Relaxed structures: P21/c Co2Al9(001) on R-3m CuFeO2(01-12)

2 cells of Co2Al9(001) on 2 of CuFeO2(01-12), with [010] along [2-1-10]; the film is strained by −2.1% and −3.4% in the plane and +1.8% along its normal. The learned potential PET-MAD placed the film on the substrate, for up to three pairs of terminations. DFT then relaxed up to 6 Å on each side of the interface, with the rest of the substrate held and the rest of the film rigid, and the same atoms of each slab alone.

The interface (54 Al, 12 Co, 36 Cu, 36 Fe and 72 O atoms), relaxed in r2SCAN+rVV10:
210
Lattice="6.0033 0 0 0 11.9999 0 0 0 48" pbc="T T F"
O 1.499 4.728 7.097
O 4.501 4.728 7.097
O 1.498 10.728 7.096
O 4.5 10.728 7.096
Cu 1.502 2.951 7.657
Cu 4.503 2.951 7.657
Fe 3 5.736 7.665
Fe 6.002 5.736 7.665
Cu 1.501 8.951 7.657
Cu 4.503 8.951 7.657
Fe 3 11.736 7.665
Fe 6.001 11.736 7.665
O 1.503 1.114 8.027
O 4.504 1.114 8.027
O 1.502 7.114 8.027
O 4.504 7.114 8.027
O 0 5.502 9.575
O 3.002 5.502 9.575
O 0 11.503 9.576
O 3.002 11.503 9.576
Fe 1.5 0.735 9.999
Fe 4.502 0.735 9.999
Fe 1.5 6.735 9.999
Fe 4.502 6.735 9.999
Cu 0.003 3.718 10.069
Cu 3.004 3.718 10.069
Cu 0.003 9.719 10.068
Cu 3.004 9.719 10.068
O 0.001 1.932 10.534
O 3.002 1.932 10.534
O 0.001 7.932 10.534
O 3.002 7.932 10.534
O 1.501 0.239 11.924
O 4.503 0.239 11.924
O 1.501 6.239 11.924
O 4.503 6.239 11.924
Fe 0 1.495 12.45
Fe 3.002 1.495 12.45
Cu 1.501 4.495 12.45
Cu 4.503 4.495 12.45
Fe 0 7.495 12.45
Fe 3.002 7.495 12.45
Cu 1.501 10.495 12.45
Cu 4.503 10.495 12.45
O 1.501 2.751 12.976
O 4.503 2.751 12.976
O 1.501 8.751 12.976
O 4.503 8.751 12.976
O 0 0.99 14.413
O 3.002 0.99 14.413
O 0 6.99 14.413
O 3.002 6.99 14.413
Fe 1.501 2.246 14.939
Fe 4.503 2.246 14.939
Cu 0 5.246 14.939
Cu 3.002 5.246 14.939
Fe 1.501 8.246 14.939
Fe 4.503 8.246 14.939
Cu 0 11.246 14.939
Cu 3.002 11.246 14.939
O 0 3.502 15.465
O 3.002 3.502 15.465
O 0 9.502 15.465
O 3.002 9.502 15.465
O 1.501 1.741 16.901
O 4.503 1.741 16.901
O 1.501 7.741 16.901
O 4.503 7.741 16.901
Fe 0 2.997 17.427
Fe 3.002 2.997 17.427
Cu 1.501 5.997 17.427
Cu 4.503 5.997 17.427
Fe 0 8.997 17.427
Fe 3.002 8.997 17.427
Cu 1.501 11.996 17.427
Cu 4.503 11.996 17.427
O 1.501 4.252 17.954
O 4.503 4.252 17.954
O 1.501 10.252 17.954
O 4.503 10.252 17.954
O 0 2.492 19.39
O 3.002 2.492 19.39
O 0 8.492 19.39
O 3.002 8.492 19.39
Cu 0 0.748 19.916
Cu 3.002 0.748 19.916
Fe 1.501 3.748 19.916
Fe 4.503 3.748 19.916
Cu 0 6.747 19.916
Cu 3.002 6.747 19.916
Fe 1.501 9.747 19.916
Fe 4.503 9.747 19.916
O 0 5.003 20.442
O 3.002 5.003 20.442
O 0 11.003 20.442
O 3.002 11.003 20.442
O 1.501 3.243 21.879
O 4.503 3.243 21.879
O 1.501 9.243 21.879
O 4.503 9.243 21.879
Cu 1.501 1.498 22.405
Cu 4.503 1.498 22.405
Fe 0 4.498 22.405
Fe 3.002 4.498 22.405
Cu 1.501 7.498 22.405
Cu 4.503 7.498 22.405
Fe 0 10.498 22.405
Fe 3.002 10.498 22.405
O 1.496 5.752 22.913
O 4.511 5.755 22.911
O 1.496 11.752 22.913
O 4.511 11.755 22.912
O 0.006 3.97 24.364
O 3.008 4.01 24.354
O 0.006 9.97 24.364
O 3.008 10.009 24.354
Cu 2.957 2.249 24.747
Cu 2.955 8.249 24.748
Cu 0.056 2.215 24.821
Cu 0.059 8.216 24.822
Fe 1.486 5.237 24.884
Fe 4.54 5.243 24.859
Fe 1.486 11.239 24.884
Fe 4.54 11.242 24.859
O 2.996 0.531 25.297
O 2.995 6.531 25.297
O 0.022 0.501 25.397
O 0.023 6.501 25.397
O 4.483 4.817 26.803
O 4.482 10.817 26.803
O 1.558 4.762 26.869
O 1.557 10.762 26.868
Fe 3.057 0.133 27.184
Fe 3.057 6.133 27.183
Cu 1.54 2.996 27.365
Fe 5.97 5.995 27.442
Cu 1.539 8.996 27.361
Fe 5.97 11.996 27.442
O 4.457 1.521 27.697
O 4.457 7.521 27.698
O 1.54 1.199 27.932
O 1.54 7.2 27.931
Cu 5.123 3.519 28.118
Cu 5.123 9.52 28.118
Al 4.352 1.547 29.479
Al 4.352 7.547 29.479
Al 1.304 0.859 29.735
Al 1.304 6.86 29.734
Co 5.404 5.436 29.768
Co 5.404 11.436 29.769
Al 3.475 4.206 29.869
Al 3.474 10.206 29.868
Al 0.769 3.595 30.09
Al 0.769 9.595 30.09
Co 2.633 2.378 30.919
Co 2.633 8.378 30.919
Al 3.604 0.419 31.751
Al 3.604 6.42 31.752
Al 5.948 5.373 32.062
Al 5.948 11.374 32.063
Al 4.588 2.978 32.178
Al 4.588 8.979 32.177
Al 2.261 4.21 32.417
Al 2.261 10.209 32.417
Al 1.147 1.827 32.655
Al 1.147 7.826 32.655
Co 4.12 4.916 33.702
Co 4.12 10.916 33.702
Al 5.151 0.953 34.199
Al 5.151 6.952 34.199
Al 0.148 3.899 34.288
Al 0.148 9.899 34.288
Al 2.195 5.952 34.504
Al 2.195 11.952 34.504
Al 3.201 2.863 34.575
Al 3.201 8.863 34.574
Co 1.13 1.92 35.174
Co 1.13 7.92 35.174
Al 4.081 4.972 36.23
Al 4.081 10.972 36.23
Al 5.234 2.558 36.522
Al 5.234 8.557 36.522
Al 0.425 0.214 36.589
Al 1.618 3.848 36.579
Al 0.425 6.214 36.589
Al 1.618 9.848 36.579
Al 2.791 1.43 36.976
Al 2.791 7.43 36.976
Co 5.743 4.463 37.931
Co 5.743 10.463 37.931
Al 4.698 0.479 38.641
Al 3.678 3.512 38.622
Al 4.698 6.479 38.641
Al 3.678 9.512 38.622
Al 0.657 2.405 38.777
Al 1.763 5.421 38.815
Al 0.657 8.405 38.777
Al 1.763 11.421 38.815
Co 2.716 1.484 39.579
Co 2.716 7.484 39.579
Al 5.705 4.499 40.362
Al 5.705 10.499 40.362
Al 4.623 2.114 40.849
Al 4.623 8.114 40.849
Al 2.124 3.395 40.879
Al 2.124 9.395 40.879
Al 0.877 0.856 40.997
Al 3.385 5.648 40.96
Al 0.877 6.856 40.997
Al 3.385 11.648 40.96

The strained slab of P21/c Co2Al9(001) alone (54 Al and 12 Co atoms), relaxed in r2SCAN+rVV10:
66
Lattice="6.0033 0 0 0 11.9999 0 0 0 25.6" pbc="T T F"
Al 4.111 1.059 6.973
Co 5.621 5.315 7.019
Al 3.683 9.926 7.041
Al 3.942 3.874 7.224
Al 4.141 6.967 7.24
Al 1.006 3.615 7.437
Al 1.237 6.769 7.487
Al 1.086 0.746 7.605
Al 0.904 9.694 7.638
Co 5.329 11.3 7.667
Co 2.671 2.301 8.336
Co 2.652 8.345 8.356
Al 3.657 0.339 9.403
Al 5.707 5.305 9.363
Al 4.696 9.314 9.429
Al 4.525 2.876 9.801
Al 2.296 4.333 9.786
Al 0.093 11.51 9.837
Al 3.505 6.87 9.933
Al 2.294 10.091 10.024
Al 0.971 7.828 10.119
Al 1.192 1.946 10.227
Co 4.1 4.928 11.2
Co 4.136 10.914 11.281
Al 5.091 1.006 11.812
Al 0.176 3.948 11.776
Al 0.132 9.84 11.827
Al 5.235 6.858 11.856
Al 2.17 11.942 12.026
Al 3.159 2.932 12.109
Al 2.136 5.888 12.09
Al 3.291 8.812 12.112
Co 1.14 1.929 12.715
Co 1.14 7.929 12.715
Al 4.091 4.981 13.772
Al 4.091 10.981 13.772
Al 0.436 0.224 14.13
Al 5.244 2.567 14.063
Al 1.629 3.857 14.12
Al 0.436 6.224 14.13
Al 5.244 8.567 14.063
Al 1.629 9.857 14.12
Al 2.801 1.439 14.518
Al 2.801 7.439 14.518
Co 5.754 4.472 15.472
Co 5.754 10.472 15.472
Al 4.709 0.488 16.183
Al 3.688 3.521 16.164
Al 4.709 6.488 16.183
Al 3.688 9.521 16.164
Al 0.667 2.414 16.319
Al 0.667 8.414 16.319
Al 1.774 5.43 16.357
Al 1.774 11.43 16.357
Co 2.727 1.493 17.12
Co 2.727 7.493 17.12
Al 5.715 4.508 17.903
Al 5.715 10.508 17.903
Al 4.634 2.123 18.39
Al 2.134 3.404 18.421
Al 4.634 8.123 18.39
Al 2.134 9.404 18.421
Al 0.887 0.865 18.539
Al 3.396 5.657 18.501
Al 0.887 6.865 18.539
Al 3.396 11.657 18.501

The interface (54 Al, 12 Co, 36 Cu, 36 Fe and 72 O atoms), relaxed in r2SCAN+rVV10:
210
Lattice="6.0033 0 0 0 11.9999 0 0 0 48" pbc="T T F"
O 1.499 4.728 7.104
O 4.501 4.728 7.104
O 1.498 10.728 7.102
O 4.5 10.728 7.102
Cu 1.502 2.951 7.664
Cu 4.503 2.951 7.664
Fe 3 5.736 7.671
Fe 6.002 5.736 7.671
Cu 1.501 8.951 7.664
Cu 4.503 8.951 7.664
Fe 3 11.736 7.671
Fe 6.001 11.736 7.671
O 1.503 1.114 8.034
O 4.504 1.114 8.034
O 1.502 7.114 8.033
O 4.504 7.114 8.033
O 0 5.502 9.582
O 3.002 5.502 9.582
O 0 11.503 9.582
O 3.002 11.503 9.582
Fe 1.5 0.735 10.006
Fe 4.502 0.735 10.006
Fe 1.5 6.735 10.005
Fe 4.502 6.735 10.005
Cu 0.003 3.718 10.075
Cu 3.004 3.718 10.075
Cu 0.003 9.719 10.075
Cu 3.004 9.719 10.075
O 0.001 1.932 10.54
O 3.002 1.932 10.54
O 0.001 7.932 10.54
O 3.002 7.932 10.54
O 1.501 0.239 11.93
O 4.503 0.239 11.93
O 1.501 6.239 11.93
O 4.503 6.239 11.93
Fe 0 1.495 12.456
Fe 3.002 1.495 12.456
Cu 1.501 4.495 12.456
Cu 4.503 4.495 12.456
Fe 0 7.495 12.456
Fe 3.002 7.495 12.456
Cu 1.501 10.495 12.456
Cu 4.503 10.495 12.456
O 1.501 2.751 12.983
O 4.503 2.751 12.983
O 1.501 8.751 12.983
O 4.503 8.751 12.983
O 0 0.99 14.419
O 3.002 0.99 14.419
O 0 6.99 14.419
O 3.002 6.99 14.419
Fe 1.501 2.246 14.945
Fe 4.503 2.246 14.945
Cu 0 5.246 14.945
Cu 3.002 5.246 14.945
Fe 1.501 8.246 14.945
Fe 4.503 8.246 14.945
Cu 0 11.246 14.945
Cu 3.002 11.246 14.945
O 0 3.502 15.472
O 3.002 3.502 15.472
O 0 9.502 15.472
O 3.002 9.502 15.472
O 1.501 1.741 16.908
O 4.503 1.741 16.908
O 1.501 7.741 16.908
O 4.503 7.741 16.908
Fe 0 2.997 17.434
Fe 3.002 2.997 17.434
Cu 1.501 5.997 17.434
Cu 4.503 5.997 17.434
Fe 0 8.997 17.434
Fe 3.002 8.997 17.434
Cu 1.501 11.996 17.434
Cu 4.503 11.996 17.434
O 1.501 4.252 17.96
O 4.503 4.252 17.96
O 1.501 10.252 17.96
O 4.503 10.252 17.96
O 0 2.492 19.396
O 3.002 2.492 19.396
O 0 8.492 19.396
O 3.002 8.492 19.396
Cu 0 0.748 19.923
Cu 3.002 0.748 19.923
Fe 1.501 3.748 19.923
Fe 4.503 3.748 19.923
Cu 0 6.747 19.923
Cu 3.002 6.747 19.923
Fe 1.501 9.747 19.923
Fe 4.503 9.747 19.923
O 0 5.003 20.449
O 3.002 5.003 20.449
O 0 11.003 20.449
O 3.002 11.003 20.449
O 1.501 3.243 21.885
O 4.503 3.243 21.885
O 1.501 9.243 21.885
O 4.503 9.243 21.885
Cu 1.501 1.498 22.411
Cu 4.503 1.498 22.411
Fe 0 4.498 22.411
Fe 3.002 4.498 22.411
Cu 1.501 7.498 22.411
Cu 4.503 7.498 22.411
Fe 0 10.498 22.411
Fe 3.002 10.498 22.411
O 1.499 5.76 22.92
O 4.505 5.761 22.913
O 1.498 11.76 22.921
O 4.505 11.761 22.914
O 3.005 4.032 24.371
O 6 4.007 24.385
O 3.003 10.037 24.37
O 5.998 10.009 24.381
Cu 0.006 2.267 24.91
Cu 3.012 2.295 24.875
Fe 1.5 5.291 24.876
Fe 4.523 5.314 24.858
Cu 0.007 8.269 24.907
Cu 3.006 8.3 24.867
Fe 1.5 11.295 24.884
Fe 4.522 11.322 24.869
O 0.015 0.527 25.429
O 3.008 0.562 25.385
O 0.017 6.527 25.424
O 3.007 6.567 25.381
O 4.406 4.76 26.823
O 1.514 10.705 26.845
O 4.402 10.748 26.823
O 1.536 4.716 26.857
Cu 4.496 2.978 27.137
Cu 4.493 8.969 27.147
Fe 3.004 0.018 27.316
Cu 1.551 2.95 27.285
Fe 3.013 6.049 27.29
Cu 1.536 8.945 27.286
Fe 5.993 5.821 27.386
Fe 5.985 11.829 27.398
O 1.525 1.208 27.903
O 4.587 1.292 27.873
O 1.515 7.203 27.902
O 4.58 7.276 27.878
Al 1.133 0.771 29.612
Al 4.548 1.882 29.57
Al 1.138 6.772 29.616
Al 4.544 7.875 29.576
Al 5.81 4.471 29.704
Al 5.809 10.466 29.695
Al 2.275 3.239 29.791
Al 2.279 9.242 29.792
Al 3.366 5.536 30.318
Al 3.369 11.542 30.31
Co 0.367 2.543 31.03
Co 0.367 8.542 31.027
Al 5.413 0.484 31.778
Al 4.346 3.478 31.833
Al 5.415 6.482 31.779
Al 4.347 9.482 31.829
Al 2.364 1.539 31.958
Al 1.306 4.583 31.997
Al 2.366 7.541 31.959
Al 1.305 10.585 31.993
Co 3.383 5.512 32.693
Co 3.383 11.512 32.69
Al 0.424 2.479 33.642
Al 0.424 8.481 33.641
Al 4.076 1.236 34.057
Al 2.892 3.591 34.089
Al 5.246 4.898 34.062
Al 4.077 7.236 34.058
Al 2.893 9.59 34.086
Al 5.245 10.899 34.062
Al 1.727 0.009 34.396
Al 1.726 6.01 34.397
Co 4.768 2.95 35.468
Co 4.768 8.95 35.468
Al 5.814 0.918 36.037
Al 0.857 3.856 36.036
Al 5.814 6.918 36.037
Al 0.857 9.856 36.036
Al 3.847 4.979 36.33
Al 3.847 10.979 36.33
Al 2.811 1.943 36.372
Al 2.811 7.943 36.372
Co 1.766 5.901 36.913
Co 1.766 11.901 36.913
Al 4.729 2.881 37.946
Al 4.729 8.881 37.946
Al 5.915 5.233 38.241
Al 5.915 11.233 38.241
Al 2.278 3.95 38.34
Al 2.278 9.95 38.34
Al 1.064 1.581 38.385
Al 1.064 7.582 38.385
Al 3.469 0.392 38.657
Al 3.469 6.392 38.657
Co 0.382 3.346 39.706
Co 0.382 9.346 39.706
Al 5.102 1.617 40.549
Al 4.522 4.498 40.515
Al 5.102 7.617 40.549
Al 4.522 10.498 40.515
Al 1.435 5.135 40.737
Al 1.435 11.135 40.737
Al 2.095 2.243 40.839
Al 2.095 8.243 40.839
Co 3.304 0.351 40.977
Co 3.304 6.351 40.977

The strained slab of P21/c Co2Al9(001) alone (54 Al and 12 Co atoms), relaxed in r2SCAN+rVV10:
66
Lattice="6.0033 0 0 0 11.9999 0 0 0 25.6" pbc="T T F"
Al 4.522 1.929 7.071
Al 4.522 7.929 7.072
Al 1.016 0.689 7.162
Al 2.308 3.176 7.246
Al 5.768 4.482 7.178
Al 1.016 6.69 7.162
Al 2.308 9.177 7.246
Al 5.768 10.482 7.177
Al 3.359 5.578 7.743
Al 3.359 11.579 7.743
Co 0.372 2.569 8.473
Co 0.372 8.569 8.473
Al 5.398 0.521 9.298
Al 4.315 3.49 9.304
Al 5.399 6.521 9.298
Al 4.315 9.491 9.304
Al 2.367 1.577 9.462
Al 1.315 4.6 9.454
Al 2.367 7.577 9.462
Al 1.315 10.6 9.454
Co 3.38 5.542 10.172
Co 3.38 11.542 10.172
Al 0.419 2.511 11.122
Al 0.419 8.511 11.122
Al 5.248 4.917 11.539
Al 5.248 10.917 11.539
Al 4.078 1.267 11.551
Al 2.892 3.616 11.57
Al 4.078 7.267 11.551
Al 2.892 9.616 11.57
Al 1.731 0.031 11.887
Al 1.731 6.031 11.887
Co 4.778 2.986 12.96
Co 4.778 8.986 12.96
Al 5.824 0.954 13.529
Al 0.866 3.893 13.529
Al 5.824 6.954 13.529
Al 0.866 9.893 13.529
Al 3.857 5.016 13.822
Al 3.857 11.015 13.822
Al 2.821 1.98 13.864
Al 2.821 7.98 13.864
Co 1.775 5.938 14.405
Co 1.775 11.938 14.405
Al 4.739 2.917 15.438
Al 4.739 8.917 15.438
Al 5.925 5.27 15.733
Al 5.925 11.27 15.733
Al 2.288 3.986 15.832
Al 2.288 9.986 15.832
Al 1.074 1.618 15.877
Al 1.074 7.618 15.877
Al 3.479 0.428 16.149
Al 3.479 6.428 16.149
Co 0.392 3.383 17.198
Co 0.392 9.383 17.198
Al 5.112 1.654 18.041
Al 4.532 4.535 18.007
Al 5.112 7.654 18.041
Al 4.532 10.534 18.007
Al 1.445 5.172 18.23
Al 1.445 11.172 18.23
Al 2.105 2.28 18.331
Al 2.105 8.28 18.331
Co 3.314 0.388 18.469
Co 3.314 6.388 18.469
